Relaxed point defects in SiC (P63mc)

Each is one defect in a periodic cell, named by the atoms that it adds and removes. Nearby atoms may have rearranged, and its site needn't be the most stable one. Unless it was free, the lattice is the bulk crystal's, which may come from another functional.

Sb in place of one Si atom (C92SbSi91, charge +1), relaxed in r2SCAN:
184
Lattice="1.5388 7.9959 10.0763 10.7717 7.9959 0 -9.2329 10.6612 0" pbc="T T T"
Si 6.156 5.332 0.003
Si -4.617 7.997 0.002
Si -1.541 7.994 0.006
Si 1.538 7.994 0.005
Si 4.616 7.998 0.001
Si -3.078 10.658 0.005
Si -0.002 10.656 0.007
Si 3.074 10.658 0.004
Si -4.606 13.327 -0.001
Si -1.538 13.322 0.006
Si 1.54 13.321 0.005
Si 4.616 13.323 0.003
C 1.683 2.748 1.829
C 9.088 10.743 1.828
C 1.539 18.488 1.828
C 0 5.326 1.893
C 3.099 5.352 1.887
C -4.622 8 1.891
C -1.541 7.995 1.893
C 1.539 7.994 1.893
C 4.621 8.002 1.891
C 7.698 7.996 1.891
C -6.16 10.663 1.893
C -3.08 10.658 1.893
C -0.002 10.657 1.893
C 3.069 10.66 1.891
C 6.127 10.666 1.886
C -4.588 13.331 1.888
C -1.534 13.318 1.892
C 1.539 13.319 1.891
C 4.615 13.32 1.89
C 7.674 13.348 1.886
C -3.072 15.994 1.89
C -0.008 15.962 1.886
C 3.086 15.963 1.887
Si -1.572 4.494 2.522
Si 1.572 4.494 2.523
Si -3.086 7.12 2.523
Si -0.001 7.113 2.524
Si 3.085 7.121 2.522
Si 6.152 7.106 2.524
Si -4.614 9.77 2.524
Si -1.539 9.771 2.523
Si 1.535 9.772 2.522
Si 4.6 9.775 2.52
Si 7.631 9.772 2.522
Sb 10.772 9.771 2.523
Si -6.093 12.439 2.524
Si -3.062 12.433 2.523
Si 0.002 12.432 2.522
Si 3.076 12.434 2.521
Si 6.145 12.441 2.522
Si -4.604 15.108 2.523
Si -1.544 15.087 2.522
Si 1.539 15.087 2.523
Si 4.622 15.09 2.522
Si -0.03 17.712 2.523
Si 3.107 17.712 2.524
C 1.541 4.438 4.416
C -0.002 7.105 4.417
C 3.08 7.107 4.416
C -4.62 9.772 4.416
C -1.541 9.77 4.416
C 1.537 9.77 4.417
C 4.615 9.772 4.415
C 7.694 9.773 4.414
C -6.157 12.439 4.416
C -3.077 12.436 4.416
C -0.001 12.435 4.416
C 3.076 12.436 4.415
C 6.153 12.438 4.416
C 9.229 12.434 4.415
C -4.613 15.103 4.416
C -1.539 15.101 4.415
C 1.538 15.098 4.416
C 4.615 15.102 4.415
C 7.69 15.103 4.417
C -3.077 17.769 4.417
C 0.002 17.766 4.416
C 3.073 17.766 4.416
C 1.539 20.432 4.592
Si -0.002 5.332 5.041
Si -1.542 7.996 5.04
Si 1.538 7.995 5.037
Si 4.617 7.997 5.041
Si -3.079 10.659 5.038
Si -0.003 10.659 5.038
Si 3.075 10.661 5.037
Si 6.148 10.664 5.041
Si -4.608 13.329 5.043
Si -1.538 13.325 5.04
Si 1.537 13.321 5.041
Si 4.612 13.327 5.039
Si 7.685 13.33 5.044
Si -6.146 15.994 5.042
Si -3.074 15.992 5.042
Si 0 15.981 5.045
Si 3.075 15.981 5.045
Si 6.152 15.991 5.042
Si -1.542 18.654 5.045
Si 4.618 18.653 5.045
Si 9.199 10.678 5.092
Si 1.537 18.616 5.094
Si 3.111 21.339 5.093
C 1.539 7.992 6.927
C -3.082 10.66 6.923
C -0.003 10.66 6.928
C 3.079 10.661 6.928
C 6.158 10.661 6.926
C -4.614 13.325 6.929
C -1.54 13.328 6.925
C 1.538 13.323 6.929
C 4.617 13.329 6.925
C 7.693 13.327 6.93
C 10.77 13.322 6.924
C -6.15 15.988 6.926
C -3.077 15.993 6.929
C -0.001 15.988 6.931
C 3.076 15.988 6.931
C 6.154 15.993 6.929
C 9.232 15.991 6.928
C -4.616 18.658 6.928
C -1.54 18.656 6.93
C 4.614 18.655 6.929
C 1.537 18.643 6.958
C -0.009 21.325 6.956
C 3.087 21.325 6.957
Si -1.549 11.553 7.545
Si 4.623 11.555 7.547
Si -7.692 16.869 7.546
Si -0.002 8.882 7.55
Si 3.079 8.883 7.552
Si 1.538 11.549 7.552
Si 7.687 11.555 7.572
Si -3.077 14.217 7.559
Si -0.002 14.211 7.559
Si 3.077 14.211 7.559
Si 6.154 14.218 7.559
Si 9.232 14.215 7.557
Si -4.614 16.882 7.558
Si -1.538 16.878 7.562
Si 1.537 16.867 7.575
Si 4.614 16.877 7.561
Si 7.693 16.881 7.557
Si -3.078 19.546 7.56
Si -0.006 19.54 7.573
Si 3.081 19.539 7.573
Si 6.153 19.544 7.558
Si 1.539 22.212 7.57
Si 4.627 22.212 7.571
C -1.561 11.56 9.434
C 4.636 11.56 9.435
C 3.078 24.85 9.433
C 3.078 8.883 9.455
C 1.538 11.547 9.455
C -3.082 14.218 9.452
C -0.002 14.213 9.455
C 3.078 14.213 9.455
C 6.159 14.219 9.452
C 9.235 14.213 9.452
C -4.617 16.88 9.453
C -1.539 16.879 9.455
C 1.538 16.874 9.462
C 4.614 16.878 9.455
C 7.693 16.881 9.452
C 10.772 16.878 9.453
C -3.077 19.546 9.455
C -0.002 19.542 9.461
C 3.076 19.541 9.459
C 6.149 19.545 9.451
C -1.536 22.214 9.459
C 1.538 22.204 9.457
C 4.619 22.206 9.458
Si 1.539 7.96 10.021
Si -0.032 10.677 10.021
Si 3.107 10.677 10.022
Si -1.547 13.334 10.072
Si 1.538 13.33 10.075
Si 4.624 13.335 10.072
Si 9.227 15.988 10.073
Si -4.612 18.654 10.075
Si 7.681 18.657 10.071
Si 1.535 23.976 10.073
Si 4.622 23.977 10.074

Se in place of one Si atom (C48SeSi47), loosely relaxed in r2SCAN:
96
Lattice="0 0 10.0763 9.2329 5.3306 0 0 10.6612 0" pbc="T T T"
Si 1.548 2.702 0.008
Si 3.074 5.319 0.002
Si 1.575 7.941 -0.001
Si 3.116 10.651 0.008
Si 6.145 10.668 0.002
C 1.542 2.672 1.893
C 0.002 5.335 1.884
C 3.081 5.327 1.888
C 6.159 5.331 1.883
C 1.551 7.992 1.889
C 4.621 7.994 1.884
C 7.696 8.005 1.887
C 3.089 10.662 1.894
C 6.155 10.666 1.888
C 4.62 13.327 1.885
C 7.699 13.328 1.885
C 0.023 10.668 2.037
Si 0.003 1.811 2.546
Si 3.082 1.78 2.522
Si 4.615 4.44 2.517
Si 1.54 4.451 2.523
Si 0.007 7.107 2.519
Si 3.087 7.1 2.52
Si 6.157 7.11 2.517
Si 1.573 9.758 2.549
Si 4.626 9.769 2.523
Si 7.694 9.783 2.518
Si 6.154 12.438 2.518
Si 7.677 15.092 2.541
C 0 1.787 4.432
C 3.078 1.777 4.416
C 1.538 4.448 4.413
C 4.614 4.438 4.407
C 7.692 4.441 4.425
C 0.004 7.112 4.412
C 3.088 7.103 4.409
C 6.16 7.107 4.411
C 1.551 9.769 4.435
C 4.623 9.77 4.413
C 7.694 9.784 4.407
C 6.153 12.439 4.408
Si 0.002 0.001 5.048
Si 1.541 2.675 5.041
Si 0 5.336 5.039
Si 3.081 5.329 5.037
Si 6.148 5.327 5.034
Si 1.554 7.989 5.038
Si 4.622 7.994 5.04
Si 7.693 8.012 5.035
Si 3.09 10.66 5.043
Si 6.157 10.664 5.038
Si 4.619 13.327 5.04
Si 7.69 13.321 5.036
C 1.541 2.672 6.924
C 4.616 2.666 6.926
C 3.077 5.328 6.921
C 6.141 5.325 6.908
C 1.556 7.984 6.911
C 4.619 7.993 6.927
C 7.691 8.017 6.907
C 3.084 10.661 6.925
C 6.153 10.663 6.922
C 9.232 10.664 6.926
C 7.686 13.318 6.913
C 9.222 5.327 6.965
Si 1.554 0.897 7.537
Si 6.16 3.556 7.548
Si 7.65 6.252 7.531
Si 0.009 8.838 7.532
Si 3.082 3.555 7.556
Si 1.542 6.214 7.557
Si 4.614 6.217 7.556
Si 3.081 8.883 7.551
Si 6.154 8.89 7.559
Si 9.23 8.886 7.55
Si 7.692 11.547 7.556
Si 4.62 11.554 7.557
C 6.165 3.56 9.448
C 1.553 6.183 9.45
C 7.468 6.378 9.366
C 0.031 8.638 9.38
C 3.079 8.881 9.448
C 9.229 8.886 9.448
C 1.666 11.619 9.421
C 3.088 3.557 9.451
C 4.577 6.218 9.451
C 6.129 8.922 9.451
C 7.679 11.523 9.451
C 4.624 11.559 9.451
Si 4.617 2.667 10.073
Si 6.105 5.342 10.068
Si 4.616 7.995 10.071
Si 7.659 8.052 10.071
Si 9.231 10.661 10.071
Si 7.679 13.284 10.071
Se 9.221 15.979 10.072

Se in place of one Si atom (C48SeSi47, charge -2), loosely relaxed in r2SCAN:
96
Lattice="0 0 10.0763 9.2329 5.3306 0 0 10.6612 0" pbc="T T T"
Si 1.549 2.689 0.001
Si 3.074 5.331 0.004
Si 6.154 10.666 0.004
Se 9.213 5.821 0.18
C 1.554 2.678 1.901
C 0.001 5.333 1.887
C 3.085 5.331 1.893
C 6.163 5.329 1.885
C 1.548 7.99 1.888
C 4.617 7.995 1.886
C 7.684 8.011 1.898
C 3.078 10.658 1.889
C 6.152 10.665 1.892
C 4.621 13.327 1.886
C 7.693 13.323 1.887
C 0.01 10.632 2.194
Si 0.002 1.789 2.53
Si 3.078 1.779 2.519
Si 1.544 4.448 2.522
Si 4.617 4.441 2.515
Si 0.002 7.115 2.516
Si 3.078 7.104 2.514
Si 6.156 7.11 2.517
Si 4.62 9.771 2.517
Si 7.689 9.782 2.52
Si 6.157 12.439 2.513
Si 1.553 9.748 2.561
Si 7.688 15.081 2.559
C 0.001 1.809 4.438
C 3.076 1.776 4.416
C 4.608 4.437 4.406
C 7.671 4.434 4.445
C 1.538 4.457 4.414
C 0.002 7.119 4.415
C 3.087 7.105 4.409
C 6.16 7.107 4.414
C 1.567 9.763 4.45
C 4.628 9.768 4.409
C 7.696 9.789 4.412
C 6.149 12.438 4.409
Si 0.002 0.007 5.036
Si 1.535 2.68 5.045
Si 4.614 2.664 5.043
Si 0.001 5.345 5.044
Si 3.079 5.334 5.042
Si 6.143 5.324 5.04
Si 4.623 7.994 5.043
Si 7.701 8.014 5.043
Si 3.094 10.655 5.045
Si 6.157 10.666 5.042
Si 1.554 7.995 5.052
Si 7.684 13.328 5.05
C 1.543 2.684 6.918
C 4.613 2.668 6.929
C -0.001 5.343 6.928
C 3.076 5.334 6.926
C 6.132 5.326 6.903
C 9.228 5.333 6.943
C 1.553 7.991 6.915
C 4.62 7.997 6.93
C 7.69 8.021 6.911
C 3.097 10.658 6.912
C 6.155 10.666 6.926
C 7.681 13.323 6.914
Si 7.659 6.239 7.522
Si 1.564 11.559 7.532
Si 0 3.562 7.551
Si 3.08 3.559 7.571
Si 6.161 3.558 7.552
Si 1.538 6.23 7.575
Si 4.616 6.221 7.566
Si 0.004 8.852 7.589
Si 3.074 8.887 7.556
Si 6.156 8.891 7.573
Si 4.618 11.554 7.567
Si 7.695 11.561 7.574
C 7.425 6.37 9.321
C 1.774 11.67 9.346
C -0.001 3.571 9.44
C 6.161 3.556 9.448
C 0.009 8.629 9.359
C 3.098 3.58 9.462
C 1.561 6.187 9.464
C 4.579 6.225 9.461
C 3.077 8.881 9.45
C 6.13 8.922 9.461
C 7.672 11.523 9.464
C 4.644 11.559 9.46
Si 4.62 2.67 10.07
Si -0.001 5.34 10.066
Si 6.115 5.334 10.057
Si 1.516 7.986 10.055
Si 4.612 7.999 10.069
Si 7.68 8.028 10.073
Si 3.11 10.658 10.063
Si 7.724 13.318 10.053

Se in place of one Si atom (C48SeSi47, charge -1, atomic moments summing to 0.5 μB), relaxed in r2SCAN:
96
Lattice="0 0 10.0763 9.2329 5.3306 0 0 10.6612 0" pbc="T T T"
Si 3.077 5.319 0
Si 6.144 10.667 0.001
Se 8.931 5.157 0.132
C 1.547 2.676 1.888
C 4.622 2.669 1.883
C 0.006 5.337 1.882
C 3.084 5.331 1.887
C 6.161 5.336 1.887
C 1.553 8 1.885
C 4.625 7.998 1.883
C 7.705 8.005 1.884
C 3.091 10.663 1.889
C 6.159 10.666 1.888
C 7.701 13.328 1.888
C 0.035 10.68 2.14
Si 3.079 1.778 2.517
Si 1.544 4.45 2.516
Si 4.619 4.445 2.515
Si 7.689 4.439 2.545
Si 0.008 7.112 2.514
Si 3.089 7.104 2.514
Si 6.164 7.112 2.514
Si 4.626 9.774 2.515
Si 7.697 9.783 2.513
Si 6.158 12.439 2.515
Si 0.017 1.808 2.556
Si 1.575 9.772 2.557
C 0.003 1.802 4.442
C 3.079 1.778 4.413
C 4.616 4.441 4.406
C 7.684 4.436 4.437
C 1.543 4.453 4.409
C 0.007 7.115 4.41
C 3.094 7.103 4.404
C 6.165 7.11 4.409
C 1.562 9.762 4.443
C 4.627 9.771 4.409
C 7.698 9.789 4.403
C 6.153 12.439 4.407
Si 0.004 0.002 5.041
Si 1.544 2.679 5.045
Si 4.619 2.667 5.038
Si 0.005 5.34 5.037
Si 3.084 5.332 5.036
Si 6.151 5.328 5.038
Si 1.56 7.989 5.036
Si 4.627 7.995 5.037
Si 7.699 8.018 5.035
Si 3.092 10.659 5.045
Si 6.16 10.666 5.036
Si 7.69 13.325 5.039
C 1.545 2.675 6.919
C 4.617 2.665 6.924
C 0.003 5.335 6.924
C 3.08 5.33 6.92
C 6.142 5.328 6.91
C 9.225 5.327 6.95
C 1.561 7.983 6.903
C 4.622 7.996 6.925
C 7.695 8.023 6.901
C 3.089 10.661 6.919
C 6.155 10.664 6.92
C 7.686 13.316 6.911
Si 0.004 3.554 7.548
Si 6.16 3.557 7.547
Si 7.663 6.253 7.524
Si 0.014 8.843 7.525
Si 3.08 8.886 7.549
Si 1.553 0.896 7.558
Si 3.082 3.555 7.56
Si 1.544 6.218 7.56
Si 4.616 6.22 7.561
Si 6.158 8.889 7.56
Si 7.695 11.548 7.561
Si 4.619 11.553 7.56
C 7.46 6.391 9.34
C 0.033 8.604 9.345
C 1.702 0.982 9.385
C -0.001 3.556 9.445
C 6.162 3.558 9.44
C 3.08 8.882 9.445
C 3.092 3.564 9.453
C 1.555 6.18 9.453
C 4.578 6.221 9.453
C 6.129 8.921 9.453
C 7.677 11.517 9.454
C 4.632 11.557 9.453
Si 1.547 2.673 10.069
Si 4.62 2.667 10.067
Si 6.122 5.342 10.067
Si 1.57 7.95 10.063
Si 4.615 7.997 10.067
Si 7.669 8.047 10.062
Si 3.089 10.665 10.069
Si 9.232 10.66 10.067
Si 7.686 13.293 10.068

Se in place of one Si atom (C48SeSi47, charge +1, atomic moments summing to 0.5 μB), loosely relaxed in r2SCAN:
96
Lattice="0 0 10.0763 9.2329 5.3306 0 0 10.6612 0" pbc="T T T"
C 7.548 8.116 1.838
C 0.032 10.476 1.839
C 1.618 2.71 1.871
C 4.617 2.674 1.886
C 3.085 5.326 1.887
C 6.165 5.336 1.891
C 1.548 7.966 1.883
C 4.597 7.996 1.882
C 3.079 10.657 1.889
C 6.134 10.684 1.883
C 9.23 10.665 1.889
C 7.686 13.309 1.882
Si 4.617 4.443 2.524
Si 1.543 4.482 2.535
Si 3.076 7.096 2.519
Si 6.108 7.109 2.524
Se 9.218 7.099 2.504
Si 1.581 9.717 2.527
Si 4.616 9.771 2.519
Si 7.667 9.837 2.526
Si 3.115 12.421 2.535
Si 6.145 12.442 2.519
Si 9.231 12.439 2.52
Si 7.672 15.062 2.524
C 1.542 4.447 4.419
C 4.62 4.444 4.416
C 0 7.108 4.413
C 3.08 7.104 4.411
C 6.156 7.109 4.411
C 1.547 9.764 4.413
C 4.617 9.773 4.413
C 7.691 9.784 4.413
C 3.084 12.438 4.419
C 6.154 12.442 4.411
C 7.696 15.104 4.412
C 0.016 1.786 4.508
Si 4.626 2.671 5.045
Si 0 5.337 5.044
Si 3.087 5.335 5.045
Si 6.157 5.331 5.043
Si 1.543 7.986 5.041
Si 4.611 7.998 5.039
Si 3.083 10.658 5.045
Si 6.149 10.67 5.04
Si 7.694 13.321 5.039
Si 1.581 2.689 5.065
Si 7.665 8.022 5.051
Si 0.009 10.623 5.052
C 1.544 2.668 6.939
C 4.62 2.668 6.929
C 0 5.331 6.927
C 3.082 5.331 6.929
C 6.159 5.332 6.928
C 1.541 7.99 6.923
C 4.614 7.995 6.922
C 7.692 7.999 6.929
C 0.002 10.658 6.929
C 3.079 10.66 6.927
C 6.153 10.665 6.923
C 7.693 13.324 6.922
Si 0.002 8.87 7.549
Si 6.144 8.892 7.549
Si 0.001 3.56 7.554
Si 3.089 3.559 7.559
Si 1.542 6.217 7.558
Si 4.62 6.221 7.558
Si 7.695 6.219 7.556
Si 3.077 8.882 7.556
Si 1.546 11.547 7.554
Si 7.693 11.549 7.556
Si 4.617 11.552 7.558
Si 6.16 14.216 7.558
C 0 8.865 9.438
C 3.073 8.883 9.45
C 6.138 8.893 9.438
C 7.691 11.546 9.449
C 3.082 3.556 9.454
C 6.158 3.556 9.453
C 1.541 6.212 9.451
C 4.619 6.219 9.453
C 7.701 6.223 9.459
C 9.231 8.886 9.453
C 1.541 11.547 9.453
C 4.612 11.554 9.451
Si 1.542 2.667 10.035
Si 7.672 8.015 10.032
Si 0.006 10.633 10.032
Si 3.079 5.332 10.075
Si 6.156 5.331 10.075
Si 1.541 7.985 10.072
Si 4.607 7.996 10.07
Si 3.082 10.655 10.075
Si 6.147 10.668 10.072
Si 9.23 10.667 10.075
Si 4.62 13.327 10.075
Si 7.69 13.318 10.07

Se in place of one Si atom (C92SeSi91, charge +2), relaxed in r2SCAN:
184
Lattice="1.5388 7.9959 10.0763 10.7717 7.9959 0 -9.2329 10.6612 0" pbc="T T T"
Si -1.541 2.718 0.018
Si 1.54 2.717 0.019
Si -3.077 5.337 0.001
Si 0 5.346 0.003
Si 3.078 5.336 0.001
Si 6.143 5.325 0.002
Si -4.604 7.988 0.003
Si -1.537 7.997 0.002
Si 1.538 7.998 0
Si 4.61 7.994 0.001
Si 7.648 7.972 0.018
Si -6.108 10.636 0.018
Si -3.07 10.658 0.002
Si 0.001 10.661 0.002
Si 3.077 10.66 0.001
Si 6.151 10.663 0.002
Si -4.613 13.328 0.003
Si -1.543 13.323 0.002
Si 1.538 13.321 0.003
Si 4.621 13.321 0.001
Si -0.044 15.966 0.018
Si 3.122 15.964 0.018
Se 1.539 18.658 0.005
C 1.541 2.668 1.891
C 0 5.332 1.89
C 3.079 5.331 1.888
C -4.615 7.995 1.889
C -1.539 7.995 1.889
C 1.539 7.995 1.888
C 4.615 7.996 1.888
C 7.691 7.997 1.891
C -6.151 10.662 1.891
C -3.076 10.663 1.888
C 0 10.66 1.889
C 3.076 10.66 1.888
C 6.153 10.661 1.887
C 9.231 10.663 1.891
C -4.615 13.326 1.888
C -1.537 13.326 1.888
C 1.539 13.325 1.888
C 4.615 13.325 1.887
C 7.691 13.326 1.888
C -3.078 15.991 1.889
C 0 15.989 1.891
C 3.079 15.989 1.891
C 1.54 18.658 1.931
Si -1.543 4.456 2.523
Si 1.541 4.456 2.523
Si -3.076 7.107 2.52
Si 0 7.111 2.518
Si 3.076 7.109 2.519
Si 6.143 7.104 2.523
Si -4.602 9.768 2.525
Si -1.537 9.771 2.519
Si 1.538 9.771 2.518
Si 4.613 9.773 2.52
Si 7.684 9.779 2.526
Si 10.772 9.824 2.54
Si -6.146 12.443 2.526
Si -3.075 12.437 2.522
Si 0 12.434 2.52
Si 3.078 12.434 2.52
Si 6.153 12.438 2.522
Si -4.616 15.103 2.52
Si -1.548 15.094 2.526
Si 1.54 15.093 2.527
Si 4.627 15.094 2.525
Si -0.044 17.744 2.54
Si 3.123 17.743 2.541
C 1.539 4.442 4.414
C -0.001 7.106 4.415
C 3.078 7.107 4.415
C -4.617 9.773 4.415
C -1.539 9.772 4.414
C 1.537 9.772 4.415
C 4.615 9.772 4.414
C 7.694 9.773 4.414
C -6.156 12.439 4.414
C -3.078 12.438 4.414
C 0.001 12.439 4.414
C 3.076 12.439 4.414
C 6.154 12.437 4.414
C 9.231 12.437 4.413
C -4.615 15.103 4.413
C -1.537 15.104 4.415
C 1.539 15.104 4.415
C 4.616 15.104 4.415
C 7.692 15.102 4.413
C -3.076 17.768 4.414
C 0.003 17.771 4.414
C 3.076 17.771 4.414
C 1.539 20.432 4.414
Si -0.003 5.328 5.031
Si -1.544 7.995 5.029
Si 1.538 7.996 5.021
Si 4.619 7.996 5.03
Si -3.077 10.663 5.037
Si -0.003 10.664 5.029
Si 3.077 10.664 5.028
Si 6.153 10.662 5.037
Si 9.228 10.664 5.042
Si -4.614 13.327 5.038
Si -1.539 13.325 5.038
Si 1.538 13.325 5.038
Si 4.616 13.326 5.037
Si 7.69 13.327 5.037
Si -6.151 15.989 5.03
Si -3.076 15.991 5.038
Si 0.001 15.987 5.043
Si 3.078 15.987 5.043
Si 6.155 15.992 5.039
Si -1.543 18.661 5.041
Si 1.54 18.658 5.045
Si 4.622 18.661 5.043
Si 3.083 21.325 5.042
C 1.539 7.997 6.932
C -3.077 10.661 6.926
C 0 10.665 6.926
C 3.078 10.665 6.925
C 6.155 10.66 6.926
C -4.616 13.326 6.926
C -1.538 13.327 6.926
C 1.539 13.328 6.927
C 4.616 13.326 6.926
C 7.693 13.327 6.926
C 10.769 13.327 6.925
C -6.152 15.991 6.925
C -3.076 15.991 6.926
C 0.001 15.992 6.927
C 3.077 15.992 6.927
C 6.155 15.991 6.926
C 9.23 15.991 6.925
C -4.613 18.656 6.925
C -1.538 18.656 6.926
C 1.539 18.657 6.926
C 4.616 18.656 6.927
C 0 21.323 6.927
C 3.077 21.323 6.927
Si -0.009 8.89 7.504
Si 3.086 8.889 7.504
Si -7.693 16.872 7.503
Si -1.544 11.553 7.552
Si 1.539 11.556 7.553
Si 4.621 11.553 7.552
Si 7.693 11.55 7.555
Si -3.077 14.213 7.556
Si 0 14.215 7.559
Si 3.079 14.216 7.559
Si 6.154 14.215 7.556
Si 9.227 14.213 7.551
Si -4.61 16.877 7.552
Si -1.537 16.879 7.559
Si 1.539 16.879 7.561
Si 4.616 16.88 7.558
Si 7.689 16.882 7.552
Si -3.073 19.547 7.553
Si 0.001 19.545 7.557
Si 3.078 19.545 7.558
Si 6.155 19.545 7.556
Si 1.538 22.207 7.552
Si 4.618 22.206 7.552
C 3.11 8.902 9.44
C -1.54 11.546 9.449
C 4.617 11.545 9.449
C 7.697 16.883 9.449
C 10.741 16.899 9.44
C -3.079 19.548 9.45
C 1.542 22.213 9.449
C 4.612 22.211 9.449
C 3.078 24.841 9.439
C 1.539 11.553 9.452
C -3.079 14.212 9.451
C 0 14.215 9.453
C 3.079 14.215 9.453
C 6.155 14.214 9.451
C 9.23 14.214 9.451
C -4.613 16.878 9.451
C -1.538 16.88 9.453
C 1.539 16.882 9.453
C 4.617 16.88 9.452
C 0.001 19.547 9.451
C 3.078 19.547 9.451
C 6.154 19.544 9.451
C -1.539 22.21 9.451

Nb in place of one Si atom (C48NbSi47, charge -1, atomic moments summing to 1.5 μB), loosely relaxed in r2SCAN:
96
Lattice="0 0 10.0763 9.2329 5.3306 0 0 10.6612 0" pbc="T T T"
Si 1.581 2.701 0.008
Si 3.078 5.333 0.006
Si 6.105 5.351 0.008
Si 1.548 7.943 0.009
Si 7.652 8.031 0.009
Si 3.13 10.68 0.008
Si 6.157 10.661 0.006
Si 7.686 13.273 0.008
C 1.541 2.672 1.897
C 4.617 2.666 1.887
C 0 5.33 1.888
C 3.078 5.331 1.894
C 6.147 5.33 1.897
C 1.543 7.991 1.898
C 4.616 7.997 1.888
C 7.692 8.003 1.898
C 3.084 10.66 1.896
C 6.155 10.662 1.894
C 7.69 13.32 1.897
C 0 0 1.971
Si 3.076 1.777 2.518
Si 1.538 4.445 2.522
Si 4.613 4.44 2.522
Si 7.704 4.448 2.523
Si 3.079 7.106 2.522
Si 6.154 7.107 2.519
Si 9.231 7.093 2.525
Si 1.526 9.779 2.525
Si 4.618 9.771 2.522
Si 7.693 9.775 2.522
Si 6.151 12.437 2.522
Si 9.232 12.438 2.519
C -0.001 1.785 4.439
C 3.077 1.777 4.414
C 4.61 4.437 4.411
C 7.688 4.439 4.437
C 1.537 4.451 4.411
C -0.001 7.108 4.415
C 3.084 7.104 4.412
C 6.154 7.107 4.415
C 1.545 9.769 4.439
C 4.622 9.768 4.411
C 7.694 9.78 4.412
C 6.147 12.435 4.411
Si 1.539 2.675 5.035
Si 4.615 2.664 5.042
Si -0.001 5.334 5.043
Si 3.078 5.331 5.037
Si 6.148 5.326 5.035
Si 1.546 7.991 5.036
Si 4.619 7.994 5.043
Si 7.693 8.005 5.036
Si 3.086 10.657 5.035
Si 6.156 10.661 5.037
Si 7.686 13.322 5.035
Si 0.001 0.001 5.073
C 1.545 2.687 6.91
C 4.618 2.666 6.93
C -0.001 5.329 6.93
C 3.078 5.33 6.919
C 6.134 5.326 6.911
C 1.553 7.979 6.912
C 4.615 7.996 6.93
C 7.686 8.017 6.911
C 3.1 10.656 6.91
C 6.155 10.662 6.919
C 7.68 13.311 6.911
C 0.002 0.001 7.008
Si 1.6 0.924 7.554
Si 0.001 3.547 7.559
Si 3.085 3.561 7.563
Si 6.163 3.558 7.56
Si 1.544 6.209 7.562
Si 4.607 6.22 7.562
Si 7.636 6.253 7.556
Si 0 8.817 7.555
Si 3.073 8.888 7.559
Si 6.15 8.893 7.562
Si 7.69 11.541 7.562
Si 4.627 11.552 7.563
C 1.782 1.029 9.38
C 7.451 6.359 9.38
C 0 8.605 9.38
C 0 3.539 9.456
C 3.112 3.588 9.455
C 6.17 3.562 9.457
C 1.553 6.174 9.454
C 4.572 6.23 9.455
C 3.066 8.892 9.456
C 6.124 8.92 9.454
C 7.683 11.506 9.455
C 4.664 11.562 9.455
Nb 0.004 0.002 9.818
Si 4.627 2.672 10.073
Si 0 5.318 10.074
Si 4.606 8.002 10.073

Nb in place of one Si atom (C48NbSi47, charge -3, atomic moments summing to 1.5 μB), loosely relaxed in r2SCAN:
96
Lattice="0 0 10.0763 9.2329 5.3306 0 0 10.6612 0" pbc="T T T"
Si 1.577 2.701 0.009
Si 3.08 5.336 0.006
Si 6.13 5.339 0.005
Si 1.551 7.943 0.007
Si 7.655 8.031 0.007
Si 3.13 10.678 0.008
Si 6.16 10.663 0.006
Si 7.689 13.302 0.006
C 1.546 2.677 1.899
C 4.616 2.665 1.886
C 0.003 5.334 1.89
C 3.08 5.332 1.897
C 6.147 5.33 1.897
C 1.548 7.99 1.898
C 4.621 7.997 1.89
C 7.694 8.006 1.898
C 0.018 10.67 1.949
C 3.091 10.661 1.899
C 6.158 10.662 1.897
C 7.69 13.32 1.897
Si 0.005 1.756 2.517
Si 3.073 1.775 2.523
Si 1.539 4.445 2.521
Si 4.614 4.442 2.524
Si 7.72 4.457 2.488
Si 3.085 7.106 2.524
Si 6.157 7.103 2.52
Si 1.523 9.787 2.52
Si 4.62 9.771 2.521
Si 7.695 9.779 2.525
Si 6.155 12.437 2.523
Si 9.229 12.442 2.52
C 3.07 1.773 4.417
C 4.605 4.432 4.413
C 7.686 4.438 4.425
C 1.531 4.45 4.413
C 3.081 7.103 4.414
C 6.154 7.105 4.414
C 9.226 7.114 4.436
C 1.542 9.764 4.437
C 4.619 9.763 4.413
C 7.692 9.779 4.414
C 6.14 12.434 4.413
C 9.23 12.439 4.414
Si 1.532 2.672 5.042
Si 4.607 2.66 5.05
Si 3.078 5.331 5.045
Si 6.148 5.325 5.037
Si 1.542 7.99 5.041
Si 7.69 8.002 5.041
Si 3.08 10.653 5.042
Si 6.155 10.661 5.045
Si 7.685 13.324 5.037
Si 0.003 0.001 5.086
Si 4.62 7.988 5.051
Si 9.227 10.668 5.051
C 1.537 2.693 6.912
C 4.611 2.663 6.934
C 3.076 5.33 6.922
C 6.131 5.321 6.911
C 1.551 7.976 6.915
C 4.614 7.994 6.934
C 7.683 8.016 6.915
C 3.101 10.647 6.913
C 6.154 10.661 6.922
C 9.23 10.66 6.934
C 7.673 13.31 6.911
C 0.007 10.664 7.004
Si 1.602 0.925 7.551
Si 0 3.546 7.562
Si 3.079 3.564 7.565
Si 6.164 3.559 7.564
Si 1.545 6.208 7.561
Si 4.607 6.218 7.561
Si 7.638 6.24 7.561
Si 3.072 8.887 7.562
Si 6.149 8.894 7.56
Si 4.627 11.546 7.565
Si 7.688 11.542 7.561
Si 9.222 14.154 7.559
C 1.814 1.047 9.374
C 7.435 6.371 9.375
C 0.003 8.584 9.375
C 3.109 3.593 9.457
C 6.156 3.555 9.453
C 1.555 6.173 9.455
C 4.576 6.228 9.459
C 3.071 8.888 9.458
C 6.124 8.923 9.455
C 9.231 8.877 9.458
C 7.682 11.512 9.459
C 4.667 11.558 9.457
Nb 0.009 0.005 9.758
Si 4.621 2.669 10.068
Si 4.609 7.999 10.073
Si 9.231 10.654 10.072
